Relaxed point defects in Zn6As3Br2Cl (Pbam)

Each is one defect in a periodic cell, named by the atoms that it adds and removes. Nearby atoms may have rearranged, and its site needn't be the most stable one. Unless it was free, the lattice is the bulk crystal's, which may come from another functional.

Li in place of one Zn atom (As48Br32Cl16LiZn95, charge +1), relaxed in r2SCAN+rVV10:
192
Lattice="-6.7448 0 8.4089 -6.7448 0 -8.4089 0 -39.7165 0" pbc="T T T"
Br -7.746 -34.608 -6.315
Zn -8.272 -32.115 -6.319
Br -5.541 -31.694 -6.329
Cl -7.684 -21.174 -6.348
Zn -5.165 -20.701 -6.278
Zn -5.198 -14.34 -6.311
Br -7.925 -8.002 -6.327
Zn -5.173 -7.565 -6.313
Br -5.751 -5.113 -6.321
Cl -5.79 -18.352 -6.245
Zn -4.499 -17.161 -4.398
As -7.736 -24.562 -4.28
As -7.746 -38.012 -4.205
Zn -5.565 -37.095 -4.212
Zn -8.929 -35.952 -4.204
As -4.366 -35.051 -4.208
As -8.94 -31.289 -4.214
Zn -4.382 -30.412 -4.18
Zn -7.758 -29.237 -4.228
As -5.567 -28.359 -4.19
Zn -5.586 -23.602 -4.227
Zn -8.966 -22.553 -4.183
As -4.368 -21.55 -4.212
As -9.12 -18.155 -4.18
Zn -7.83 -16.177 -4.151
As -5.715 -15.148 -4.154
As -7.91 -11.35 -4.214
Zn -5.731 -10.446 -4.157
Zn -9.101 -9.294 -4.231
As -4.539 -8.408 -4.2
As -9.135 -4.679 -4.198
Zn -4.562 -3.754 -4.213
Zn -7.955 -2.611 -4.195
As -5.763 -1.716 -4.203
Zn -11.554 -27.529 -2.164
Br -11.031 -24.979 -2.236
Cl -7.703 -21.36 -2.164
Br -2.27 -14.725 -2.158
Zn -8.725 -12.169 -2.175
Zn -8.461 -38.836 -2.105
Zn -1.718 -38.837 -2.105
Cl -11.107 -38.317 -2.107
Cl -4.362 -38.316 -2.112
Br -7.752 -34.612 -2.097
Zn -11.764 -34.2 -2.097
Zn -5.025 -34.221 -2.099
Zn -8.289 -32.116 -2.102
Br -5.555 -31.726 -2.081
Br -8.884 -27.887 -2.114
Br -2.174 -27.85 -2.097
Zn -4.891 -27.483 -2.107
Zn -8.35 -25.378 -2.149
Br -4.429 -24.966 -2.111
Zn -5.106 -20.801 -2.089
Zn -8.416 -19.091 -2.117
Zn -1.838 -18.994 -2.071
Zn -4.886 -14.349 -2.084
Zn -1.803 -12.225 -2.106
Br -11.338 -11.851 -2.104
Br -4.53 -11.815 -2.115
Zn -5.189 -7.566 -2.089
Zn -8.476 -5.507 -2.091
Zn -1.731 -5.484 -2.098
Br -5.766 -5.119 -2.097
Cl -9.133 -1.425 -2.107
Cl -2.387 -1.428 -2.115
Zn -11.796 -0.873 -2.106
Zn -5.045 -0.873 -2.106
Zn -1.684 -25.316 -1.976
Cl -5.909 -18.495 -1.963
Br -9.144 -14.768 -2.042
Br -7.938 -8.062 -2.048
As -7.749 -38.023 0
As -1.002 -38.026 0
Zn -12.316 -37.099 -0.001
Zn -5.57 -37.106 0
Zn -8.925 -35.96 0
Zn -2.177 -35.963 -0.001
As -11.108 -35.063 0
As -4.362 -35.071 0
As -8.955 -31.265 0
As -2.149 -31.221 0
Zn -4.349 -30.368 -0.003
Zn -11.12 -30.322 -0.001
Zn -7.709 -29.256 0
Zn -1.013 -29.132 -0.002
As -5.55 -28.32 -0.002
As -12.291 -28.231 -0.002
Li -12.036 -25.377 -0.004
As -7.782 -24.535 -0.003
As -0.799 -24.407 -0.004
Zn -5.565 -23.676 -0.005
Zn -8.964 -22.493 -0.001
Zn -2.145 -22.516 -0.005
As -4.343 -21.624 -0.006
As -10.813 -20.961 -0.004
As -9.524 -18.837 -0.003
As -2.55 -18.077 -0.002
Zn -4.871 -17.427 -0.006
Zn -11.357 -17.314 0
Zn -1.24 -16.106 -0.003
As -12.513 -15.247 -0.001
As -5.622 -15.154 -0.002
Zn -7.734 -14.133 0
As -7.891 -11.524 0.001
As -1.187 -11.38 0
Zn -5.681 -10.58 0
Zn -12.52 -10.455 0.002
Zn -9.087 -9.371 0
Zn -2.366 -9.314 0.001
As -11.267 -8.463 0
As -4.578 -8.481 0
As -9.144 -4.659 0
As -2.402 -4.652 0
Zn -11.322 -3.743 -0.001
Zn -4.578 -3.738 0
Zn -7.949 -2.604 0
Zn -1.204 -2.6 0
As -12.507 -1.697 0
As -5.765 -1.695 0
Zn -1.687 -25.313 1.968
Cl -5.911 -18.496 1.953
Br -9.145 -14.77 2.038
Br -7.939 -8.061 2.048
Zn -8.461 -38.836 2.105
Zn -1.719 -38.837 2.105
Cl -11.108 -38.317 2.108
Cl -4.362 -38.316 2.112
Br -7.752 -34.612 2.098
Zn -11.764 -34.201 2.097
Zn -5.025 -34.22 2.099
Zn -8.29 -32.117 2.102
Br -5.554 -31.725 2.079
Br -8.883 -27.888 2.111
Br -2.173 -27.849 2.094
Zn -4.886 -27.486 2.102
Zn -8.349 -25.379 2.142
Br -4.429 -24.966 2.102
Zn -5.102 -20.801 2.078
Zn -8.413 -19.091 2.112
Zn -1.856 -19.005 2.067
Zn -4.886 -14.353 2.082
Zn -1.806 -12.228 2.105
Br -11.338 -11.852 2.103
Br -4.53 -11.817 2.114
Zn -5.19 -7.564 2.088
Zn -8.477 -5.507 2.092
Zn -1.732 -5.483 2.098
Br -5.766 -5.119 2.098
Cl -9.133 -1.425 2.107
Cl -2.387 -1.428 2.115
Zn -11.796 -0.873 2.107
Zn -5.045 -0.873 2.106
Zn -11.554 -27.525 2.16
Br -11.031 -24.979 2.227
Cl -7.705 -21.362 2.155
Br -2.27 -14.727 2.155
Zn -8.728 -12.174 2.175
As -7.745 -38.012 4.206
Zn -5.565 -37.094 4.212
Zn -8.929 -35.953 4.204
As -4.366 -35.051 4.207
As -8.94 -31.289 4.213
Zn -4.383 -30.413 4.179
Zn -7.759 -29.237 4.227
As -5.567 -28.36 4.185
Zn -5.587 -23.605 4.218
Zn -8.961 -22.546 4.181
As -4.369 -21.55 4.202
As -9.117 -18.155 4.176
Zn -7.826 -16.179 4.154
As -5.715 -15.145 4.154
As -7.911 -11.35 4.211
Zn -5.731 -10.447 4.153
Zn -9.1 -9.293 4.23
As -4.539 -8.409 4.198
As -9.135 -4.679 4.198
Zn -4.563 -3.754 4.215
Zn -7.955 -2.611 4.195
As -5.763 -1.716 4.203
As -7.737 -24.56 4.273
Zn -4.499 -17.157 4.397
Cl -5.794 -18.353 6.245
Br -7.747 -34.608 6.315
Zn -8.272 -32.116 6.318
Br -5.541 -31.694 6.327
Cl -7.685 -21.175 6.333
Zn -5.165 -20.706 6.27
Zn -5.194 -14.338 6.311
Br -7.925 -8.003 6.326
Zn -5.173 -7.567 6.313
Br -5.752 -5.115 6.321

Li in place of one Zn atom (As48Br32Cl16LiZn95, charge +3), relaxed in r2SCAN+rVV10:
192
Lattice="-6.7448 0 8.4089 -6.7448 0 -8.4089 0 -39.7165 0" pbc="T T T"
Cl -7.658 -21.212 -6.397
Br -7.737 -34.655 -6.292
Zn -5.047 -34.292 -6.293
Zn -8.303 -32.223 -6.286
Br -5.578 -31.714 -6.298
Zn -5.125 -20.659 -6.302
Zn -8.409 -18.872 -6.311
Zn -5.154 -14.308 -6.295
Br -7.895 -8.02 -6.313
Zn -5.149 -7.544 -6.303
Br -5.778 -5.116 -6.3
Zn -5.079 -0.896 -6.278
Cl -5.807 -18.374 -6.231
Zn -8.413 -25.573 -6.127
Zn -4.469 -17.128 -4.272
As -7.737 -38.067 -4.193
Zn -5.55 -37.161 -4.194
Zn -8.945 -36.037 -4.192
As -4.364 -35.097 -4.192
As -8.965 -31.353 -4.182
As -4.316 -21.529 -4.233
As -9.091 -18.131 -4.167
As -7.872 -11.349 -4.199
Zn -9.069 -9.286 -4.231
As -4.497 -8.382 -4.188
As -9.167 -4.713 -4.177
Zn -4.586 -3.768 -4.186
Zn -7.976 -2.652 -4.172
As -5.792 -1.732 -4.179
Zn -4.453 -30.455 -4.134
Zn -7.731 -29.352 -4.147
As -5.594 -28.33 -4.137
As -7.655 -24.564 -4.143
Zn -8.892 -22.525 -4.116
Zn -7.855 -16.086 -4.114
As -5.701 -15.132 -4.142
Zn -5.718 -10.392 -4.14
Zn -5.584 -23.498 -4.04
Br -11.024 -25.047 -2.43
Cl -7.683 -21.344 -2.166
Zn -11.618 -20.536 -2.19
Zn -8.719 -12.107 -2.159
Zn -8.454 -38.896 -2.093
Zn -1.71 -38.896 -2.095
Cl -11.112 -38.328 -2.084
Cl -4.367 -38.332 -2.084
Br -7.748 -34.658 -2.077
Zn -11.789 -34.311 -2.087
Zn -5.04 -34.311 -2.085
Zn -8.35 -32.237 -2.071
Br -5.581 -31.745 -2.076
Br -8.916 -27.903 -2.073
Br -2.162 -27.872 -2.075
Zn -11.57 -27.565 -2.15
Zn -4.815 -27.512 -2.067
Zn -8.342 -25.48 -2.056
Zn -4.998 -20.703 -2.094
Zn -8.342 -19.005 -2.104
Br -2.25 -14.733 -2.145
Zn -4.883 -14.283 -2.079
Zn -1.778 -12.194 -2.092
Br -11.306 -11.845 -2.089
Br -4.492 -11.802 -2.103
Zn -5.157 -7.548 -2.073
Zn -8.489 -5.513 -2.07
Zn -1.748 -5.506 -2.074
Br -5.794 -5.127 -2.074
Cl -9.162 -1.455 -2.088
Cl -2.419 -1.455 -2.095
Zn -5.067 -0.902 -2.081
Br -4.269 -24.951 -2.001
Zn -1.638 -18.841 -2.041
Cl -5.838 -18.477 -1.995
Br -9.128 -14.788 -2.029
Br -7.91 -8.086 -2.029
As -7.741 -38.07 0.012
As -0.994 -38.073 0.01
Zn -12.3 -37.163 0.017
Zn -5.554 -37.168 0.015
Zn -8.944 -36.037 0.017
Zn -2.198 -36.041 0.015
As -11.109 -35.101 0.018
As -4.363 -35.107 0.017
As -8.993 -31.324 0.024
As -2.224 -31.348 0.019
Zn -4.414 -30.466 0.008
Zn -11.184 -30.439 -0.038
Zn -7.713 -29.359 -0.022
Zn -0.957 -29.374 -0.005
As -5.576 -28.368 -0.012
As -12.336 -28.314 -0.046
As -7.803 -24.515 0.045
Zn -5.584 -23.643 -0.026
Zn -8.907 -22.432 0.044
As -4.391 -21.59 0.01
As -10.699 -20.862 0.008
As -9.433 -18.738 0.019
As -2.48 -18.072 0.026
Zn -4.773 -17.337 0.001
Zn -11.268 -17.203 0.039
Zn -1.23 -16.038 0.016
As -12.496 -15.203 0.004
As -5.607 -15.118 0.003
Zn -7.713 -14.066 0.015
As -7.858 -11.518 0.014
As -1.154 -11.377 0.013
Zn -5.65 -10.556 0.013
Zn -12.5 -10.426 0.019
Zn -9.04 -9.318 0.018
Zn -2.328 -9.295 0.016
As -11.236 -8.451 0.015
As -4.541 -8.468 0.015
As -9.176 -4.689 0.021
As -2.433 -4.684 0.021
Zn -11.345 -3.751 0.024
Zn -4.6 -3.75 0.023
Zn -7.97 -2.64 0.023
Zn -1.228 -2.635 0.022
As -12.539 -1.709 0.024
As -5.794 -1.709 0.025
Zn -2.126 -22.263 0.102
As -1.24 -24.527 0.161
Br -12.4 -24.015 0.655
Br -4.378 -25.027 2.015
Cl -5.85 -18.458 2.006
Zn -8.453 -38.897 2.114
Zn -1.711 -38.895 2.114
Cl -11.112 -38.332 2.128
Cl -4.366 -38.337 2.127
Br -7.748 -34.647 2.118
Zn -5.045 -34.298 2.114
Zn -8.356 -32.225 2.122
Br -5.586 -31.744 2.097
Zn -11.604 -27.887 2.115
Br -8.982 -27.776 2.147
Zn -4.902 -27.656 2.112
Zn -5.041 -20.684 2.095
Zn -8.349 -19.003 2.144
Br -9.129 -14.801 2.052
Zn -4.883 -14.285 2.086
Zn -1.781 -12.191 2.118
Br -11.302 -11.854 2.118
Br -4.49 -11.803 2.126
Br -7.904 -8.082 2.059
Zn -5.161 -7.545 2.101
Zn -8.493 -5.511 2.114
Zn -1.754 -5.503 2.119
Br -5.793 -5.124 2.115
Cl -9.16 -1.456 2.128
Cl -2.415 -1.455 2.133
Zn -5.064 -0.908 2.133
Br -2.201 -27.945 2.153
Zn -8.1 -25.48 2.178
Cl -7.673 -21.335 2.213
Br -2.251 -14.734 2.172
Zn -8.718 -12.108 2.187
Zn -5.391 -23.741 3.977
Zn -8.91 -22.496 4.106
Zn -7.862 -16.084 4.143
As -7.737 -38.066 4.214
Zn -5.55 -37.162 4.215
Zn -8.945 -36.036 4.215
As -4.363 -35.098 4.216
As -9.008 -31.343 4.225
Zn -4.42 -30.5 4.195
Zn -7.747 -29.367 4.213
As -5.596 -28.413 4.211
As -4.331 -21.598 4.175
As -9.082 -18.141 4.214
As -5.714 -15.112 4.155
As -7.87 -11.35 4.226
Zn -5.712 -10.399 4.175
As -4.5 -8.383 4.214
As -9.166 -4.713 4.224
Zn -4.586 -3.768 4.245
Zn -7.976 -2.651 4.221
As -5.792 -1.732 4.231
As -7.655 -24.489 4.286
Zn -4.457 -17.085 4.287
Zn -9.066 -9.287 4.255
Cl -5.813 -18.396 6.233
Br -7.746 -34.656 6.32
Zn -8.331 -32.228 6.319
Br -5.579 -31.745 6.312
Zn -8.264 -25.502 6.345
Zn -5.144 -14.302 6.308
Br -7.896 -8.025 6.345
Zn -5.144 -7.546 6.33
Br -5.78 -5.119 6.343
Zn -5.076 -0.894 6.328
Li -6.149 -23.296 6.63
Cl -7.617 -21.33 6.556

Li in place of one Zn atom (As48Br32Cl16LiZn95, atomic moments summing to 0.5 μB), relaxed in r2SCAN+rVV10:
192
Lattice="-6.7448 0 8.4089 -6.7448 0 -8.4089 0 -39.7165 0" pbc="T T T"
Br -7.759 -34.595 -6.309
Zn -8.296 -32.104 -6.311
Br -5.569 -31.699 -6.31
Zn -8.419 -18.99 -6.302
Cl -5.768 -18.403 -6.271
Zn -5.127 -14.34 -6.307
Br -7.926 -8.029 -6.301
Zn -5.194 -7.612 -6.304
Br -5.737 -5.132 -6.305
Cl -7.663 -21.233 -6.248
Zn -5.142 -20.738 -6.248
As -7.758 -38.005 -4.206
Zn -5.574 -37.097 -4.207
Zn -8.932 -35.943 -4.205
As -4.374 -35.05 -4.206
As -8.953 -31.251 -4.209
Zn -4.393 -30.357 -4.204
Zn -7.765 -29.195 -4.218
As -5.578 -28.306 -4.205
As -7.717 -24.558 -4.243
Zn -5.546 -23.635 -4.184
Zn -8.902 -22.51 -4.226
As -4.339 -21.586 -4.191
As -9.153 -18.137 -4.215
Zn -4.596 -17.233 -4.225
Zn -7.961 -16.093 -4.23
As -5.784 -15.176 -4.201
As -7.915 -11.434 -4.206
Zn -5.74 -10.517 -4.198
Zn -9.103 -9.382 -4.205
As -4.539 -8.474 -4.203
As -9.123 -4.67 -4.205
Zn -4.562 -3.771 -4.205
Zn -7.929 -2.617 -4.206
As -5.741 -1.713 -4.205
Br -11.068 -24.967 -2.173
Zn -8.463 -38.836 -2.103
Zn -1.719 -38.836 -2.102
Cl -11.116 -38.304 -2.102
Cl -4.372 -38.304 -2.103
Br -7.76 -34.596 -2.104
Zn -11.771 -34.194 -2.102
Zn -5.027 -34.197 -2.103
Zn -8.303 -32.103 -2.105
Br -5.574 -31.702 -2.105
Br -8.925 -27.866 -2.101
Br -2.19 -27.853 -2.094
Zn -11.649 -27.458 -2.107
Zn -4.899 -27.47 -2.101
Zn -8.393 -25.35 -2.124
Br -4.392 -24.978 -2.086
Cl -7.705 -21.264 -2.12
Zn -5.056 -20.74 -2.1
Zn -8.388 -18.972 -2.137
Cl -5.767 -18.452 -2.106
Br -9.14 -14.758 -2.082
Br -2.407 -14.741 -2.087
Zn -5.152 -14.347 -2.085
Zn -8.587 -12.256 -2.098
Zn -1.845 -12.258 -2.097
Br -11.3 -11.851 -2.105
Br -4.569 -11.857 -2.089
Br -7.926 -8.029 -2.108
Zn -5.193 -7.611 -2.103
Zn -8.468 -5.522 -2.103
Zn -1.723 -5.522 -2.104
Br -5.738 -5.132 -2.104
Cl -9.123 -1.416 -2.103
Cl -2.378 -1.416 -2.103
Zn -11.782 -0.875 -2.102
Zn -5.037 -0.875 -2.102
Zn -1.61 -25.326 -2
As -7.758 -38.005 0
As -1.013 -38.005 0
Zn -12.319 -37.096 -0.001
Zn -5.574 -37.097 -0.001
Zn -8.932 -35.942 -0.001
Zn -2.187 -35.943 -0.002
As -11.119 -35.05 0
As -4.374 -35.051 0
As -8.962 -31.257 -0.001
As -2.204 -31.248 -0.001
Zn -4.392 -30.361 -0.001
Zn -11.138 -30.337 -0.002
Zn -7.765 -29.206 -0.001
Zn -1.035 -29.178 -0.001
As -12.329 -28.288 -0.001
As -5.581 -28.312 -0.001
As -7.769 -24.498 -0.002
As -0.78 -24.424 -0.001
Li -11.824 -23.92 -0.002
Zn -5.553 -23.652 -0.004
Zn -2.211 -22.583 -0.003
Zn -8.865 -22.396 -0.004
As -4.356 -21.586 -0.002
As -10.927 -21.189 -0.002
As -9.179 -18.247 -0.002
As -2.382 -18.165 -0.002
Zn -4.573 -17.271 -0.005
Zn -11.336 -17.24 -0.002
Zn -8.025 -16.099 -0.004
Zn -1.231 -16.089 -0.003
As -12.529 -15.19 -0.002
As -5.807 -15.244 -0.002
As -7.915 -11.411 -0.001
As -1.168 -11.411 -0.001
Zn -12.475 -10.512 -0.001
Zn -5.733 -10.514 -0.001
Zn -9.1 -9.356 -0.001
Zn -2.355 -9.358 -0.001
As -11.285 -8.463 -0.001
As -4.54 -8.466 -0.001
As -9.122 -4.673 -0.001
As -2.377 -4.674 -0.001
Zn -11.306 -3.773 -0.002
Zn -4.561 -3.772 -0.001
Zn -7.929 -2.62 -0.002
Zn -1.184 -2.62 -0.002
As -12.486 -1.715 0
As -5.741 -1.715 0
Zn -1.612 -25.324 1.999
Zn -8.463 -38.837 2.102
Zn -1.719 -38.836 2.102
Cl -11.117 -38.304 2.101
Cl -4.372 -38.303 2.102
Br -7.761 -34.596 2.103
Zn -11.771 -34.195 2.101
Zn -5.028 -34.198 2.102
Zn -8.303 -32.103 2.104
Br -5.574 -31.703 2.103
Br -8.925 -27.867 2.099
Br -2.191 -27.853 2.092
Zn -11.649 -27.458 2.105
Zn -4.9 -27.469 2.099
Zn -8.395 -25.349 2.12
Br -4.394 -24.977 2.08
Cl -7.706 -21.265 2.116
Zn -5.056 -20.739 2.095
Zn -8.385 -18.971 2.133
Cl -5.768 -18.451 2.1
Br -9.138 -14.759 2.078
Br -2.406 -14.741 2.084
Zn -5.152 -14.348 2.081
Zn -8.587 -12.257 2.096
Zn -1.845 -12.258 2.095
Br -11.3 -11.851 2.103
Br -4.569 -11.857 2.088
Br -7.926 -8.029 2.107
Zn -5.193 -7.612 2.102
Zn -8.468 -5.522 2.103
Zn -1.723 -5.522 2.103
Br -5.737 -5.132 2.102
Cl -9.122 -1.417 2.1
Cl -2.378 -1.417 2.1
Zn -11.782 -0.875 2.102
Zn -5.037 -0.875 2.102
Br -11.069 -24.967 2.168
As -7.758 -38.005 4.204
Zn -5.574 -37.097 4.206
Zn -8.932 -35.942 4.205
As -4.374 -35.05 4.205
As -8.953 -31.251 4.207
Zn -4.393 -30.358 4.202
Zn -7.764 -29.196 4.216
As -5.578 -28.306 4.203
As -7.717 -24.561 4.24
Zn -5.546 -23.636 4.18
Zn -8.901 -22.512 4.223
As -4.341 -21.585 4.187
As -9.152 -18.138 4.211
Zn -4.598 -17.234 4.224
Zn -7.961 -16.093 4.227
As -5.785 -15.176 4.198
As -7.916 -11.434 4.205
Zn -5.74 -10.517 4.198
Zn -9.103 -9.382 4.204
As -4.538 -8.475 4.202
As -9.123 -4.67 4.204
Zn -4.562 -3.771 4.203
Zn -7.93 -2.617 4.203
As -5.742 -1.713 4.204
Cl -7.661 -21.233 6.244
Zn -5.143 -20.739 6.245
Br -7.759 -34.596 6.307
Zn -8.297 -32.105 6.309
Br -5.57 -31.698 6.309
Zn -8.42 -18.99 6.299
Cl -5.768 -18.404 6.268
Zn -5.128 -14.339 6.304
Br -7.925 -8.029 6.299
Zn -5.194 -7.613 6.302
Br -5.738 -5.133 6.303

Li in place of one Zn atom (As48Br32Cl16LiZn95, charge +2, atomic moments summing to 0.5 μB), loosely relaxed in r2SCAN+rVV10:
192
Lattice="-6.7448 0 8.4089 -6.7448 0 -8.4089 0 -39.7165 0" pbc="T T T"
Br -7.83 -8.014 -6.361
Br -7.769 -34.59 -6.314
Zn -8.29 -32.056 -6.306
Br -5.58 -31.699 -6.31
Zn -8.374 -25.378 -6.3
Cl -7.704 -21.258 -6.309
Zn -5.079 -20.752 -6.313
Zn -8.403 -19.004 -6.312
Cl -5.728 -18.413 -6.344
Zn -5.162 -7.501 -6.253
Zn -5.132 -0.897 -6.317
Br -5.87 -5.049 -6.178
As -7.777 -37.978 -4.209
Zn -8.941 -35.899 -4.236
As -4.385 -35.019 -4.198
As -8.965 -31.264 -4.196
Zn -4.387 -30.329 -4.211
Zn -7.777 -29.203 -4.19
As -5.596 -28.299 -4.202
As -7.711 -24.518 -4.202
Zn -5.523 -23.624 -4.209
Zn -8.924 -22.484 -4.189
As -4.356 -21.551 -4.205
As -9.109 -18.162 -4.21
Zn -4.563 -17.3 -4.164
Zn -7.914 -16.131 -4.221
As -5.735 -15.226 -4.185
As -7.862 -11.419 -4.167
Zn -5.692 -10.496 -4.199
Zn -9.066 -9.388 -4.196
As -4.483 -8.45 -4.202
As -9.172 -4.656 -4.188
Zn -4.579 -3.688 -4.225
Zn -5.613 -37.029 -4.129
Zn -7.861 -2.677 -4.149
As -5.746 -1.637 -4.147
Zn -8.67 -38.695 -2.157
Zn -1.828 -12.307 -2.192
Br -7.827 -8.082 -2.204
Zn -1.718 -38.802 -2.093
Cl -11.141 -38.34 -2.073
Cl -4.365 -38.275 -2.08
Br -7.777 -34.638 -2.057
Zn -11.78 -34.166 -2.098
Zn -5.021 -34.158 -2.088
Zn -8.296 -32.079 -2.09
Br -5.591 -31.705 -2.095
Br -8.944 -27.867 -2.1
Br -2.198 -27.87 -2.108
Zn -11.667 -27.457 -2.102
Zn -4.918 -27.458 -2.102
Zn -8.367 -25.376 -2.101
Br -11.102 -24.972 -2.108
Br -4.359 -24.971 -2.107
Cl -7.715 -21.258 -2.089
Zn -5.081 -20.769 -2.092
Zn -8.409 -18.996 -2.1
Cl -5.739 -18.442 -2.078
Br -9.078 -14.72 -2.104
Br -2.349 -14.742 -2.088
Zn -11.709 -14.453 -2.15
Zn -5.085 -14.373 -2.096
Zn -8.59 -12.254 -2.078
Br -11.302 -11.809 -2.097
Br -4.522 -11.832 -2.077
Zn -5.16 -7.594 -2.105
Zn -8.531 -5.633 -2.142
Zn -1.801 -5.515 -2.093
Br -5.864 -5.129 -2.066
Cl -2.339 -1.411 -2.11
Zn -4.872 -0.877 -2.062
Cl -9.154 -1.449 -1.95
As -7.766 -38.058 0.004
As -1.02 -37.987 0.004
Zn -5.525 -37.163 0.007
Zn -12.346 -37.052 0.004
Zn -8.928 -35.896 0.004
Zn -2.194 -35.905 0.007
As -4.409 -35.072 0.004
As -11.126 -35.042 0.003
As -8.97 -31.248 0.003
As -2.225 -31.246 0.002
Zn -11.142 -30.327 0.003
Zn -4.396 -30.325 0.003
Zn -7.774 -29.195 0.004
Zn -1.034 -29.19 0.003
As -12.342 -28.29 0.002
As -5.595 -28.289 0.002
As -7.709 -24.53 0.003
As -0.964 -24.537 0.003
Zn -12.264 -23.646 0.004
Zn -5.517 -23.646 0.004
Zn -8.902 -22.484 0.007
Zn -2.159 -22.492 0.007
As -11.091 -21.577 0.004
As -4.343 -21.576 0.004
As -9.117 -18.145 0.002
As -2.35 -18.131 0.003
Zn -11.319 -17.283 0.004
Zn -4.558 -17.271 0.004
Zn -7.9 -16.127 0.004
Zn -1.167 -16.086 0.007
As -12.465 -15.156 0.004
As -5.737 -15.195 0.004
Li -12.451 -12.503 0.008
As -1.4 -11.4 0.003
As -7.968 -11.326 0.005
Zn -5.737 -10.518 0.007
Zn -9.064 -9.228 0.009
Zn -2.29 -9.181 0.006
As -4.537 -8.458 0.003
As -10.844 -7.634 0.004
As -9.607 -5.49 0.003
As -2.484 -4.672 0.004
Zn -11.403 -3.905 0.005
Zn -4.751 -3.946 0.007
Zn -1.259 -2.628 0.008
As -12.51 -1.813 0.004
As -5.614 -1.746 0.003
Zn -7.817 -0.94 0.003
Cl -9.155 -1.45 1.957
Zn -1.718 -38.808 2.098
Cl -11.141 -38.342 2.083
Cl -4.364 -38.277 2.09
Br -7.779 -34.638 2.064
Zn -11.78 -34.167 2.103
Zn -5.021 -34.156 2.094
Zn -8.297 -32.081 2.095
Br -5.591 -31.704 2.101
Br -8.944 -27.868 2.105
Br -2.198 -27.871 2.113
Zn -11.667 -27.456 2.106
Zn -4.917 -27.457 2.106
Zn -8.366 -25.375 2.107
Br -11.103 -24.971 2.113
Br -4.359 -24.971 2.112
Cl -7.716 -21.258 2.1
Zn -5.083 -20.767 2.1
Zn -8.408 -18.995 2.104
Cl -5.741 -18.443 2.083
Br -9.078 -14.721 2.11
Br -2.349 -14.742 2.097
Zn -5.086 -14.372 2.102
Zn -8.589 -12.256 2.087
Br -11.3 -11.809 2.112
Br -4.521 -11.831 2.087
Zn -5.161 -7.595 2.111
Zn -8.532 -5.631 2.148
Zn -1.8 -5.516 2.1
Br -5.864 -5.128 2.077
Cl -2.34 -1.414 2.119
Zn -4.876 -0.878 2.07
Zn -8.673 -38.696 2.163
Zn -11.707 -14.454 2.157
Zn -1.824 -12.307 2.197
Br -7.827 -8.08 2.214
Zn -5.615 -37.025 4.134
As -7.777 -37.977 4.213
Zn -8.942 -35.898 4.242
As -4.384 -35.018 4.203
As -8.965 -31.264 4.2
Zn -4.387 -30.329 4.215
Zn -7.776 -29.203 4.195
As -5.596 -28.299 4.206
As -7.712 -24.519 4.208
Zn -5.524 -23.623 4.215
Zn -8.924 -22.485 4.201
As -4.356 -21.551 4.212
As -9.108 -18.162 4.215
Zn -4.564 -17.302 4.168
Zn -7.916 -16.129 4.226
As -5.736 -15.226 4.191
As -7.862 -11.419 4.175
Zn -5.692 -10.497 4.213
Zn -9.064 -9.386 4.206
As -4.484 -8.45 4.21
As -9.173 -4.655 4.194
Zn -4.576 -3.686 4.235
Zn -7.864 -2.675 4.157
As -5.747 -1.637 4.156
Br -5.87 -5.048 6.186
Br -7.768 -34.591 6.322
Zn -8.29 -32.058 6.31
Br -5.581 -31.699 6.316
Zn -8.374 -25.377 6.307
Cl -7.704 -21.259 6.318
Zn -5.078 -20.753 6.32
Zn -8.402 -19.004 6.318
Zn -5.165 -7.501 6.26
Zn -5.131 -0.896 6.326
Cl -5.727 -18.414 6.352
Br -7.83 -8.012 6.37
